Relaxed surfaces of TiAs (P63/mmc)

Miller indices refer to the conventional cell with roughly a = 3.6 Å, c = 6.2 Å. A slab's termination, or an adsorbate's site, needn't be the most stable one. Unless it was free, the lattice is the bulk crystal's, which may come from another functional.

A (10-10) slab (10 As and 10 Ti atoms), relaxed in r2SCAN:
20
Lattice="3.6717 0 0 0 6.0386 0 0 0 29.539" pbc="T T F"
As 0 4.529 7.348
Ti 1.836 3.131 8.483
Ti 1.836 5.927 8.483
As 0 1.51 9.409
As 1.836 4.529 10.58
Ti 0 0.025 11.583
Ti 0 2.994 11.583
As 1.836 1.51 12.651
As 0 4.529 13.703
Ti 1.836 0 14.77
Ti 1.836 3.019 14.77
As 0 1.51 15.836
As 1.836 4.529 16.888
Ti 0 3.044 17.956
Ti 0 6.014 17.956
As 1.836 1.51 18.959
As 0 4.529 20.13
Ti 1.836 0.112 21.056
Ti 1.836 2.908 21.056
As 0 1.51 22.191

A (20-21) slab (28 As and 28 Ti atoms), relaxed in r2SCAN:
56
Lattice="7.3434 0 0 1.8359 12.4889 0 0 0 25.4625" pbc="T T F"
As 1.826 4.66 7.466
As 5.519 4.658 7.485
Ti 1.838 12.481 7.852
Ti 3.669 3.053 8.235
Ti 7.35 2.987 8.265
As 1.916 1.216 8.693
As 5.43 1.216 8.682
Ti 3.666 5.711 8.916
Ti 7.35 5.706 8.926
As 1.836 10.331 8.941
As 5.507 10.425 8.999
Ti 3.747 8.797 9.817
Ti 7.268 8.799 9.813
As 1.834 7.036 10.239
As 5.51 6.991 10.27
Ti 3.662 11.667 10.33
Ti 7.354 11.668 10.332
As 3.674 3.833 10.608
As 7.342 3.814 10.619
Ti 1.846 2.08 11.186
Ti 5.498 2.077 11.18
As 3.672 0.339 11.818
As 7.344 0.37 11.825
Ti 1.837 5.05 11.943
Ti 5.507 5.028 11.983
As 3.678 9.693 12.12
As 7.337 9.695 12.121
Ti 5.508 7.948 12.746
Ti 1.836 7.951 12.717
As 3.666 6.207 13.342
As 7.35 6.205 13.341
Ti 1.836 10.872 13.479
Ti 5.507 10.85 13.52
As 5.507 3.04 13.637
As 1.836 3.072 13.645
Ti 3.662 1.331 14.276
Ti 7.353 1.334 14.283
As 7.345 12.086 14.844
As 3.669 12.067 14.855
Ti 3.681 4.233 15.133
Ti 7.333 4.231 15.13
As 1.833 8.909 15.192
As 5.509 8.864 15.223
Ti 3.596 7.103 15.645
Ti 7.419 7.1 15.65
As 1.836 5.474 16.463
As 5.507 5.569 16.521
Ti 3.677 10.188 16.546
Ti 7.336 10.194 16.537
As 3.591 2.195 16.77
As 7.421 2.195 16.78
Ti 1.839 0.358 17.228
Ti 5.501 0.424 17.198
Ti 5.505 3.418 17.611
As 1.824 11.242 17.977
As 5.517 11.24 17.996

A (10-12) slab (14 As and 14 Ti atoms), relaxed in r2SCAN:
28
Lattice="3.6717 0 0 0 8.7698 0 0 0 28.5669" pbc="T T F"
As 1.836 0.157 7.276
Ti 0 1.915 7.825
As 1.836 3.867 7.881
Ti 1.836 6.448 7.945
As 0 6.739 9.585
Ti 0 4.152 9.791
Ti 1.836 8.573 9.867
As 0 1.591 10.283
As 1.836 4.405 11.695
Ti 1.836 1.846 12.105
Ti 0 6.206 12.132
As 1.836 8.033 12.451
As 0 2.128 13.906
Ti 1.836 3.931 14.283
Ti 0 8.316 14.283
As 0 5.734 14.66
As 1.836 8.599 16.116
Ti 0 1.656 16.435
Ti 1.836 6.016 16.462
As 1.836 3.457 16.872
As 0 6.271 18.284
Ti 1.836 8.06 18.7
Ti 0 3.71 18.776
As 0 1.123 18.982
Ti 1.836 1.414 20.622
As 1.836 3.996 20.686
Ti 0 5.948 20.742
As 1.836 7.705 21.291

A (10-11) slab (24 As and 24 Ti atoms), relaxed in r2SCAN:
48
Lattice="7.0673 0 0 -1.9076 7.0913 0 0 0 31.5813" pbc="T T F"
Ti 5.024 7.035 7.845
As 2.76 6.453 8.44
As 3.802 2.909 8.492
As 0.275 2.062 8.929
As -0.577 5.453 8.913
Ti 2.519 0.758 8.956
Ti 1.674 4.166 8.953
Ti 5.124 1.38 10.092
Ti 4.193 4.927 10.087
As 2.899 0.783 11.4
As 1.971 4.327 11.396
Ti 0.644 2.08 11.545
Ti -0.304 5.619 11.535
As 5.45 3.367 11.777
As 4.513 6.916 11.791
Ti 3.244 2.772 13.03
Ti 2.297 6.322 13.008
As 0.995 2.168 14.146
As 0.045 5.716 14.142
Ti 5.828 3.47 14.358
Ti 4.877 7.013 14.364
As 4.55 1.221 14.638
As 3.594 4.771 14.635
Ti 2.297 0.618 15.788
Ti 1.346 4.165 15.793
As 0.049 0.011 16.946
As -0.908 3.561 16.943
Ti 4.882 1.312 17.223
Ti 3.926 4.86 17.218
As 2.648 2.614 17.435
As 1.69 6.158 17.439
Ti 0.399 2.01 18.551
Ti -0.561 5.552 18.574
As 5.26 1.416 19.804
As 4.29 4.957 19.791
Ti 2.999 2.702 20.036
Ti 2.04 6.255 20.047
As 1.672 0.455 20.186
As 0.744 3.999 20.181
Ti 5.586 3.402 21.489
Ti 4.61 6.947 21.494
Ti 1.969 0.617 22.628
Ti 1.124 4.024 22.625
As 3.368 2.72 22.652
As 2.313 6.421 22.668
As -0.159 1.873 23.089
As -1.025 5.42 23.142
Ti 3.778 4.838 23.736
